Relaxed structures from a DFT study of interstitial H near the interface of amorphous HfO2 on amorphous Al2O3

They can include metastable forms and reference structures, such as a clean host or a free molecule. Learned potentials proposed many of the starting structures, and made any amorphous part.

A periodic cell (Al52HHf40O158, charge -1), relaxed in r2SCAN:
251
Lattice="11 0 0 0 11 0 0 0 23.3476" pbc="T T T"
Al 1.654 1.936 0.046
Al 3.318 7.286 0.026
O 0.793 4.634 0.208
Hf 10.991 6.639 0.178
O 2.469 0.41 0.485
Hf 4.858 2.306 0.479
O 9.771 3.01 0.543
Hf 1.32 9.743 0.497
O 3.741 5.609 0.603
O 7.038 7.22 0.648
Hf 8.271 1.761 0.76
Hf 4.587 10.04 0.99
Hf 8.04 8.907 1.124
O 1.698 7.77 1.157
O 9.975 8.186 1.19
O 4.435 7.904 1.37
O 8.597 10.924 1.519
O 7.462 4.991 1.63
O 1.154 2.112 1.762
Hf 5.398 5.887 1.847
O 6.314 9.803 1.915
O 4.496 1.137 2.047
O 5.11 3.794 1.966
O 10.13 5.666 2.055
Hf 0.076 3.882 2.177
O 0.702 10.077 2.393
O 3.238 9.968 2.47
O 7.123 1.78 2.597
Hf 2.414 0.853 2.816
O 1.634 4.524 3.106
Hf 2.923 8.006 3.053
Hf 10.664 8.421 3.142
O 8.463 9.051 3.216
Hf 8.456 5.3 3.343
O 3.949 6.314 3.366
Hf 7.43 10.927 3.4
O 6.625 6.511 3.52
O 9.576 3.519 3.571
Hf 5.376 2.685 3.675
O 1.196 7.283 3.708
O 3.558 1.886 4.173
O 9.455 7.003 4.211
O 7.107 3.982 4.358
O 9.024 0.594 4.5
O 1.336 0.917 4.505
O 4.551 4.254 4.641
Hf 2.656 5.178 4.643
Hf 7.502 7.958 4.767
O 6.435 9.795 4.818
O 3.302 8.69 4.862
O 10.789 9.19 5.012
O 6.505 1.57 5.147
Hf 8.443 2.541 5.062
Hf 10.819 0.131 5.495
O 1.952 3.533 5.602
Hf 5.742 5.588 5.652
O 7.773 6.06 5.765
O 5.791 7.614 5.902
Hf 4.684 9.312 6.049
O 4.22 0.295 6.099
O 10.072 5.09 6.121
O 1.349 6.073 6.054
Hf 10.552 7.2 6.083
Hf 2.671 1.656 6.153
O 10.328 2.119 6.2
O 8.625 8.591 6.272
O 3.834 5.927 6.47
O 1.45 0.033 6.862
O 8.119 3.189 6.921
O 4.374 2.837 7.016
Hf 0.644 4.141 7.012
Hf 5.697 1.266 7.185
O 0.945 8.226 7.323
O 9.925 10.645 7.41
O 7.763 0.84 7.498
O 6.29 5.025 7.53
Hf 8.444 5.122 7.491
Hf 7.94 9.852 7.581
Hf 2.564 6.964 7.69
O 5.9 10.155 7.723
O 3.705 8.719 7.837
O 1.606 2.446 7.854
O 9.641 6.907 7.872
Hf 9.455 1.808 8.091
O 10.083 3.822 8.43
O 1.498 5.344 8.414
Hf 0.656 9.945 8.377
Hf 4.907 4.042 8.641
O 3.854 0.816 8.681
O 6.024 2.354 8.937
O 4.121 5.909 9.292
O 0 0.828 9.382
O 8.397 9.246 9.367
Hf 4.27 9.95 9.427
O 8.37 5.489 9.54
Hf 2.194 1.674 9.638
O 3.198 3.521 9.685
O 2.122 10.352 9.763
O 2.251 7.319 9.94
Hf 9.439 7.331 9.867
O 0.002 8.672 9.919
O 8.865 2.183 9.991
O 5.78 8.459 10.002
Hf 2.188 5.223 10.299
O 5.829 10.946 10.443
Hf 9.581 4.056 10.52
O 0.805 3.763 10.558
O 5.607 3.989 10.777
Hf 5.57 1.893 10.883
Hf 4.515 7.154 10.864
O 10.533 6.034 11.004
Hf 7.232 9.596 11.059
O 3.637 8.975 11.246
Hf 10.168 0.851 11.306
O 3.688 1.509 11.27
Hf 1.516 8.895 11.374
O 8.369 7.865 11.49
O 1.26 1.436 11.612
O 8.215 0.274 11.749
O 8.226 4.419 12.024
Al 6.5 4.76 12.037
O 3.203 5.936 12.005
O 6.127 6.498 12
O 10.155 2.716 12.111
O 10.95 10.099 12.084
Al 0.863 3.172 12.24
Al 2.713 1.191 12.749
O 6.421 2.049 12.702
Al 10.735 6.26 12.77
O 1.101 7.437 12.826
Al 7.466 7.319 12.967
O 6.808 9.082 12.983
O 0.641 4.769 13.102
O 2.092 10.422 13.192
Al 8.076 1.304 13.32
O 2.219 2.887 13.387
O 9.05 6.313 13.538
O 9.806 0.72 13.633
Al 2.726 6.575 13.634
O 4.204 0.602 13.665
O 6.556 4.588 13.821
Al 8.344 4.517 13.95
Al 0.307 10.638 13.86
O 3.501 8.173 13.993
Al 5.576 1.513 14.211
O 8.594 2.78 14.267
Al 3.53 9.98 14.264
O 6.99 0.445 14.517
O 4.341 5.871 14.462
Al 1.497 4.048 14.705
O 6.718 7.268 14.711
Al 6.802 9.68 14.66
O 0.828 1.155 14.895
Al 10.181 2.077 14.898
Al 4.867 7.524 15.024
Al 5.352 4.614 15.089
O 1.933 5.797 15.08
O 10.802 9.572 15.171
O 5.104 2.835 15.294
O 10.789 3.769 15.313
O 5.148 9.461 15.283
O 8.216 9.109 15.555
O 8.381 5.177 15.754
O 2.978 10.718 15.78
Al 8.179 7.238 15.861
O 2.338 3.147 16.03
Al 2.151 1.284 16.067
O 9.967 7.021 16.169
O 9.55 1.13 16.252
Al 9.292 10.335 16.325
Al 10.209 5.138 16.422
Al 0.046 8.395 16.471
O 4.298 7.346 16.694
O 5.794 4.866 16.845
Al 2.237 6.194 16.829
Al 4.315 10.274 16.989
O 5.215 0.748 17.086
Al 5.39 2.422 17.064
O 7.144 2.801 17.121
O 1.609 7.868 17.14
Al 7.596 4.564 17.264
O 0.702 5.415 17.335
Al 8.321 1.553 17.42
O 7.317 7.143 17.45
O 7.943 10.85 17.539
O 10.34 9.641 17.592
O 2.472 1.494 17.768
Al 2.476 3.328 17.838
Al 5.596 7.635 17.83
O 9.531 4.326 17.881
O 3.161 5.142 17.932
O 5.531 9.365 18.049
O 2.968 10.04 18.224
O 4.382 3.133 18.408
Al 4.892 4.947 18.455
Al 2.107 8.626 18.672
Al 6.933 10.176 18.774
O 8.861 2.064 18.946
O 1.082 3.433 18.981
Al 0.128 4.965 19.015
O 7.536 5.024 19.001
O 5.313 6.564 19.181
Al 7.954 6.857 19.218
Al 10.701 10.284 19.213
Al 2.693 0.495 19.289
O 9.69 6.737 19.298
O 7.626 8.726 19.519
O 0.897 0.488 19.578
Al 8.797 3.795 19.551
O 0.636 8.864 19.63
O 1.126 6.198 19.9
O 3.06 7.943 19.957
O 6.775 0.421 20.092
O 2.689 1.995 20.325
Al 0.817 2.177 20.287
O 5.338 4.406 20.277
Al 10.903 7.416 20.31
O 9.379 10.611 20.292
Al 8.473 1.305 20.524
Al 3.922 3.206 20.466
O 10.222 4.293 20.54
O 3.853 10.679 20.536
H 10.18 1.837 20.714
Al 2.659 6.353 20.771
O 7.91 3.046 20.925
Al 5.673 6.058 21.009
O 7.274 6.852 21.009
Al 4.002 8.928 21.137
O 3.002 4.607 21.172
Al 7.232 8.594 21.229
Al 5.381 0.309 21.252
O 5.076 2.246 21.468
O 5.695 9.356 21.521
Al 6.417 3.474 21.626
O 4.338 7.023 21.738
O 10.691 7.803 21.985
Al 9.494 10.444 22.038
O 0.731 2.598 22.072
O 8.486 0.872 22.316
Al 10.395 3.877 22.354
O 1.947 6.494 22.424
O 6.308 5.061 22.463
O 8.306 9.214 22.474
O 9.395 5.44 22.799
O 3.194 9.085 22.806
O 0.023 10.613 22.765
Al 2.544 4.728 22.943
O 5.31 0.393 23.051
O 6.741 2.733 23.304
O 3.058 3.037 23.335
Al 7.736 5.686 23.342

A periodic cell (Al52HHf40O158, net moment 1 μB), relaxed in r2SCAN:
251
Lattice="11 0 0 0 11 0 0 0 23.3476" pbc="T T T"
Al 3.312 7.168 0.024
O 0.766 4.517 0.145
Hf 0.057 6.549 0.242
Hf 1.183 9.482 0.367
Hf 4.709 2.304 0.451
O 9.675 3.087 0.51
O 3.766 5.46 0.529
O 2.436 0.123 0.63
O 7.133 7.266 0.625
Hf 8.181 1.848 0.816
Hf 4.504 10.001 1
O 10.083 8.255 1.147
Hf 8.076 8.952 1.092
O 1.755 7.59 1.169
O 4.42 7.847 1.333
O 8.612 10.988 1.478
O 7.486 4.974 1.587
O 1.01 1.935 1.657
O 6.326 9.842 1.789
Hf 5.354 5.826 1.862
O 4.421 1.167 2.024
O 5.074 3.768 1.961
O 10.205 5.654 2.016
Hf 0.087 3.76 2.14
O 0.924 9.809 2.393
O 7.068 1.767 2.622
O 3.486 9.949 2.727
Hf 2.357 0.727 2.777
O 1.654 4.396 3.045
Hf 2.886 8.016 3.087
Hf 10.664 8.293 3.154
O 8.441 9.023 3.167
Hf 8.434 5.253 3.33
O 3.899 6.294 3.321
Hf 7.382 10.892 3.373
O 9.549 3.472 3.521
O 6.597 6.456 3.494
Hf 5.287 2.636 3.669
O 1.185 7.146 3.706
O 3.475 1.841 4.147
O 9.411 6.947 4.192
O 7.092 3.966 4.342
O 1.245 0.864 4.448
O 8.96 0.547 4.491
O 4.503 4.239 4.602
Hf 2.588 5.175 4.601
Hf 7.45 7.927 4.735
O 6.343 9.744 4.716
Hf 8.39 2.504 5.05
O 3.181 8.493 4.993
O 10.77 9.139 4.974
O 6.445 1.555 5.151
Hf 10.76 0.092 5.487
O 1.892 3.525 5.572
Hf 5.702 5.552 5.647
O 7.731 6.052 5.767
O 5.739 7.582 5.859
Hf 4.621 9.281 6.018
O 4.16 0.26 6.072
Hf 2.615 1.637 6.103
O 10.04 5.084 6.129
O 1.312 6.057 6.055
Hf 10.511 7.182 6.098
O 10.273 2.075 6.18
O 8.568 8.61 6.22
O 3.801 5.851 6.478
O 1.406 0.019 6.832
O 8.089 3.172 6.906
O 4.324 2.813 6.988
Hf 0.625 4.138 7.017
Hf 5.638 1.237 7.179
O 0.899 8.209 7.325
O 9.892 10.618 7.412
O 7.717 0.82 7.506
O 6.262 5.004 7.526
Hf 8.407 5.107 7.489
Hf 7.911 9.832 7.585
Hf 2.543 6.957 7.656
O 5.868 10.114 7.675
O 1.584 2.433 7.834
O 3.688 8.699 7.842
O 9.574 6.926 7.864
Hf 9.413 1.797 8.082
O 10.054 3.807 8.419
O 1.479 5.345 8.409
Hf 0.636 9.938 8.368
Hf 4.853 4.035 8.611
O 3.848 0.788 8.65
O 5.981 2.362 8.913
O 4.1 5.906 9.293
O 10.98 0.822 9.369
O 8.382 9.245 9.375
Hf 4.269 9.932 9.417
O 8.361 5.481 9.543
Hf 2.2 1.661 9.608
O 3.162 3.521 9.685
O 2.113 10.345 9.75
O 2.214 7.32 9.934
Hf 9.418 7.333 9.87
O 10.977 8.687 9.924
O 8.839 2.183 9.992
O 5.784 8.456 10.009
Hf 2.163 5.242 10.297
O 5.85 10.951 10.405
Hf 9.567 4.052 10.517
O 0.763 3.794 10.555
O 5.604 3.993 10.778
Hf 5.599 1.901 10.866
Hf 4.527 7.138 10.86
O 10.52 6.052 11.008
Hf 7.234 9.607 11.066
O 3.715 1.499 11.234
O 3.633 8.961 11.233
Hf 10.179 0.842 11.29
Hf 1.515 8.892 11.351
O 8.361 7.869 11.497
O 1.276 1.452 11.581
O 8.234 0.273 11.767
O 8.235 4.434 12.045
Al 6.501 4.751 12.049
O 3.201 5.954 12.008
O 6.127 6.495 12.023
O 10.151 2.694 12.115
O 10.969 10.118 12.102
Al 0.858 3.176 12.222
Al 2.737 1.215 12.716
O 6.465 2.085 12.692
Al 10.734 6.276 12.768
O 1.106 7.452 12.829
Al 7.469 7.327 12.974
O 6.816 9.094 12.999
O 0.627 4.774 13.098
O 2.121 10.459 13.203
Al 8.114 1.332 13.325
O 2.239 2.917 13.348
O 4.243 0.648 13.639
O 9.057 6.335 13.559
Al 2.733 6.615 13.624
O 9.809 0.724 13.688
O 6.566 4.59 13.846
Al 0.329 10.668 13.865
Al 8.356 4.541 13.967
O 3.533 8.201 13.995
Al 5.619 1.553 14.186
O 8.622 2.808 14.297
Al 3.569 10.022 14.25
O 7.011 0.478 14.526
O 4.358 5.869 14.485
Al 1.515 4.095 14.666
O 6.741 7.297 14.738
Al 6.825 9.714 14.664
O 0.863 1.205 14.867
Al 10.214 2.114 14.908
Al 4.886 7.534 15.017
Al 5.375 4.614 15.125
O 1.934 5.846 15.066
O 10.822 9.634 15.21
O 10.83 3.805 15.341
O 5.17 9.503 15.297
O 5.218 2.803 15.389
O 8.221 9.175 15.609
O 8.415 5.199 15.787
O 3.064 10.813 15.768
Al 8.202 7.294 15.878
Al 2.192 1.354 16.015
O 2.404 3.209 15.973
O 9.975 7.073 16.199
O 9.656 1.21 16.325
Al 9.322 10.411 16.344
Al 10.241 5.179 16.425
Al 0.051 8.447 16.499
O 4.301 7.353 16.683
Al 2.271 6.261 16.804
O 5.85 4.897 16.871
Al 4.347 10.303 16.985
O 1.621 7.924 17.148
Al 5.509 2.399 17.157
O 5.298 0.727 17.334
Al 7.635 4.662 17.326
O 0.721 5.506 17.346
O 7.25 2.85 17.361
O 7.36 7.175 17.479
Al 8.521 1.657 17.563
O 10.341 9.687 17.631
O 8.014 10.98 17.6
O 2.486 1.559 17.722
Al 2.533 3.397 17.769
Al 5.615 7.629 17.809
O 9.581 4.378 17.926
O 3.191 5.181 17.892
O 5.527 9.344 18.027
O 2.965 10.073 18.191
O 4.414 3.175 18.405
Al 4.905 4.99 18.443
Al 2.121 8.66 18.681
Al 6.872 10.264 18.692
O 1.16 3.549 18.936
Al 0.156 5.058 19.023
O 9.142 2.056 19.135
O 7.62 5.136 19.066
Al 2.686 0.521 19.212
O 5.321 6.591 19.172
Al 10.695 10.378 19.23
Al 8.017 6.984 19.261
O 0.86 0.643 19.529
O 9.74 6.883 19.494
O 7.667 8.878 19.5
Al 8.822 3.848 19.582
O 0.687 8.995 19.674
O 3.069 7.929 19.941
O 1.13 6.263 19.953
O 6.715 0.442 20.09
O 2.759 2.018 20.238
Al 0.993 2.313 20.189
O 5.369 4.447 20.265
Al 3.996 3.226 20.376
O 9.467 10.791 20.402
Al 8.278 1.288 20.536
O 10.269 4.247 20.539
Al 0.014 7.56 20.453
O 3.777 10.665 20.534
Al 2.7 6.318 20.776
O 7.849 3.053 20.864
Al 5.735 6.104 20.98
O 7.274 6.997 20.993
O 2.997 4.54 21.117
Al 3.985 8.894 21.148
Al 7.26 8.736 21.208
Al 5.295 0.323 21.258
O 5.079 2.251 21.409
O 5.67 9.396 21.521
Al 6.395 3.501 21.644
O 4.336 6.982 21.719
H 2.376 0.618 21.774
O 0.476 2.427 21.9
O 0.071 8.085 22.164
Al 9.551 10.639 22.15
O 8.483 1.022 22.316
Al 10.382 3.877 22.347
O 6.403 5.111 22.408
O 1.95 6.355 22.421
O 8.395 9.32 22.439
O 9.448 5.546 22.722
O 3.111 8.977 22.777
Al 2.519 4.571 22.896
O 0.079 10.953 22.926
O 5.144 0.403 23.036
Al 1.383 1.522 23.249
O 2.848 2.809 23.231
O 6.633 2.732 23.298
Al 7.783 5.736 23.335

A periodic cell (Al52HHf40O158, charge +1), relaxed in r2SCAN:
251
Lattice="11 0 0 0 11 0 0 0 23.3476" pbc="T T T"
Al 3.299 7.137 0.077
O 0.764 4.507 0.16
Hf 0.049 6.541 0.267
Hf 1.175 9.493 0.356
O 2.414 0.16 0.467
Hf 4.693 2.266 0.466
O 9.668 3.066 0.521
O 3.763 5.431 0.543
O 7.139 7.256 0.603
Hf 8.153 1.844 0.815
Hf 4.519 9.977 1.038
Hf 8.068 8.937 1.099
O 1.746 7.598 1.179
O 10.053 8.223 1.155
O 4.43 7.804 1.371
O 8.588 10.981 1.452
O 7.46 4.958 1.595
O 0.995 1.938 1.692
O 6.317 9.804 1.832
Hf 5.348 5.791 1.886
O 4.389 1.091 2.006
O 5.044 3.719 1.966
O 10.171 5.625 2.007
Hf 0.067 3.769 2.173
O 0.837 9.898 2.332
O 7.026 1.747 2.596
O 3.38 9.913 2.669
Hf 2.328 0.723 2.775
O 1.631 4.421 3.064
Hf 2.88 7.967 3.11
Hf 10.634 8.377 3.166
O 8.444 9.044 3.178
Hf 8.424 5.26 3.346
O 3.89 6.25 3.344
Hf 7.38 10.897 3.396
O 9.539 3.478 3.545
O 6.591 6.459 3.489
Hf 5.288 2.616 3.688
O 1.139 7.209 3.706
O 3.47 1.825 4.133
O 9.409 6.963 4.175
O 7.08 3.954 4.34
O 8.968 0.567 4.483
O 1.252 0.855 4.453
O 4.513 4.211 4.626
Hf 2.605 5.124 4.639
Hf 7.45 7.926 4.741
O 6.345 9.742 4.729
O 3.2 8.497 4.986
O 10.755 9.172 4.994
O 6.46 1.532 5.14
Hf 8.388 2.512 5.072
Hf 10.757 0.118 5.504
O 1.884 3.491 5.578
Hf 5.708 5.544 5.658
O 7.739 6.034 5.743
O 5.746 7.573 5.869
O 1.322 6.045 6.046
Hf 4.63 9.274 6.037
O 4.174 0.254 6.064
Hf 2.626 1.619 6.12
O 10.044 5.082 6.125
Hf 10.523 7.175 6.086
O 10.274 2.09 6.198
O 8.565 8.601 6.225
O 3.805 5.836 6.488
O 1.409 0.02 6.838
O 8.079 3.177 6.92
O 4.33 2.808 6.988
Hf 0.619 4.124 7.025
Hf 5.64 1.231 7.194
O 0.906 8.206 7.315
O 9.891 10.622 7.415
O 7.717 0.821 7.505
O 6.269 5.013 7.535
Hf 8.414 5.113 7.494
Hf 7.914 9.831 7.586
Hf 2.542 6.953 7.665
O 5.871 10.111 7.682
O 1.589 2.428 7.841
O 3.692 8.693 7.849
O 9.584 6.925 7.857
Hf 9.407 1.8 8.1
O 10.048 3.813 8.423
O 1.484 5.334 8.406
Hf 0.632 9.933 8.368
O 3.849 0.785 8.637
Hf 4.852 4.037 8.615
O 5.981 2.365 8.917
O 4.1 5.905 9.296
O 10.972 0.823 9.371
O 8.382 9.249 9.377
Hf 4.272 9.933 9.424
O 8.357 5.491 9.544
Hf 2.204 1.654 9.609
O 3.165 3.517 9.694
O 2.111 10.349 9.746
O 2.203 7.317 9.921
Hf 9.411 7.34 9.867
O 10.975 8.69 9.919
O 8.834 2.194 10.002
O 5.786 8.462 10.012
Hf 2.165 5.244 10.299
O 5.853 10.957 10.4
Hf 9.563 4.067 10.526
O 0.752 3.811 10.554
O 5.606 3.998 10.781
Hf 5.603 1.906 10.871
Hf 4.534 7.138 10.859
O 10.505 6.066 11.014
Hf 7.234 9.615 11.069
O 3.722 1.479 11.233
O 3.628 8.957 11.228
Hf 10.174 0.852 11.291
Hf 1.512 8.898 11.342
O 8.359 7.879 11.501
O 1.274 1.463 11.575
O 8.23 0.284 11.77
O 3.198 5.973 12.01
O 6.125 6.502 12.028
O 10.15 2.702 12.126
O 8.234 4.448 12.056
Al 6.499 4.758 12.055
O 10.969 10.128 12.096
Al 0.856 3.189 12.215
Al 2.73 1.231 12.711
O 6.46 2.092 12.699
Al 10.725 6.298 12.769
O 1.101 7.472 12.826
Al 7.463 7.339 12.976
O 6.805 9.104 13.002
O 0.621 4.796 13.091
O 2.122 10.467 13.203
Al 8.11 1.338 13.33
O 2.25 2.95 13.321
O 9.049 6.356 13.575
Al 2.724 6.65 13.616
O 4.214 0.683 13.682
O 9.798 0.722 13.696
O 6.561 4.602 13.854
Al 0.329 10.676 13.851
Al 8.352 4.551 13.971
O 3.535 8.225 14.003
Al 5.617 1.567 14.194
O 8.621 2.818 14.301
Al 3.556 10.039 14.268
O 7.006 0.488 14.533
O 4.349 5.887 14.497
Al 1.517 4.143 14.635
O 6.733 7.311 14.746
Al 6.825 9.723 14.667
O 0.875 1.235 14.812
Al 10.22 2.131 14.893
Al 4.884 7.549 15.019
Al 5.361 4.623 15.124
O 1.92 5.899 15.059
O 10.838 9.654 15.217
O 10.843 3.821 15.34
O 5.17 9.526 15.317
O 5.218 2.816 15.394
O 8.23 9.18 15.6
O 8.421 5.208 15.795
O 3.041 10.808 15.804
Al 2.216 1.404 15.928
O 2.442 3.266 15.915
Al 8.212 7.299 15.865
O 9.986 7.085 16.206
O 9.68 1.222 16.318
Al 9.34 10.422 16.318
Al 10.256 5.194 16.422
Al 0.061 8.461 16.505
O 4.29 7.381 16.691
Al 2.294 6.317 16.792
O 5.838 4.892 16.882
Al 4.365 10.316 16.991
Al 5.505 2.422 17.157
O 1.639 7.976 17.182
O 5.272 0.755 17.341
Al 7.626 4.674 17.322
O 0.744 5.535 17.336
O 7.252 2.861 17.363
Al 8.526 1.666 17.541
O 7.364 7.166 17.475
O 2.39 1.635 17.639
O 10.328 9.686 17.632
O 8.018 10.989 17.574
Al 2.499 3.475 17.71
Al 5.619 7.624 17.811
O 9.611 4.398 17.938
O 3.197 5.217 17.873
O 5.539 9.347 18.046
O 3.011 10.135 18.298
O 4.363 3.172 18.4
Al 4.888 4.985 18.448
Al 2.135 8.698 18.725
Al 6.918 10.24 18.679
O 1.193 3.601 18.943
Al 0.152 5.099 19.012
Al 2.512 0.638 19.062
O 9.144 2.055 19.119
O 7.632 5.132 19.066
O 5.316 6.582 19.174
Al 8.051 6.969 19.242
Al 10.647 10.384 19.226
O 0.759 0.71 19.481
O 9.777 6.847 19.499
O 7.737 8.867 19.475
Al 8.834 3.84 19.574
O 0.685 9.034 19.7
O 1.143 6.276 19.962
O 3.076 7.935 19.976
O 6.727 0.432 20.063
Al 0.926 2.387 20.197
O 2.707 1.954 20.258
O 5.351 4.417 20.257
Al 3.964 3.18 20.353
O 9.44 10.792 20.413
Al 8.283 1.296 20.521
O 10.305 4.178 20.542
Al 0.03 7.572 20.468
O 7.84 3.048 20.845
Al 2.702 6.288 20.787
O 3.687 10.661 20.775
Al 5.766 6.071 20.96
O 7.29 6.988 20.962
O 2.986 4.505 21.12
Al 4.043 8.748 21.229
Al 7.304 8.717 21.176
Al 5.401 0.304 21.292
O 5.069 2.198 21.378
O 5.695 9.389 21.397
H 3.119 0.051 21.456
Al 6.378 3.478 21.628
O 4.367 6.945 21.732
O 0.481 2.41 21.929
O 0.084 8.084 22.181
Al 9.52 10.649 22.164
O 8.444 1.027 22.306
Al 10.376 3.871 22.372
O 6.428 5.092 22.38
O 1.964 6.341 22.434
O 8.38 9.316 22.441
O 9.451 5.53 22.717
O 3.163 8.94 22.818
Al 2.516 4.551 22.906
O 0.064 10.955 22.899
O 5.204 0.352 23.05
O 2.838 2.785 23.229
Al 1.326 1.558 23.305
O 6.599 2.721 23.284
Al 7.783 5.714 23.344
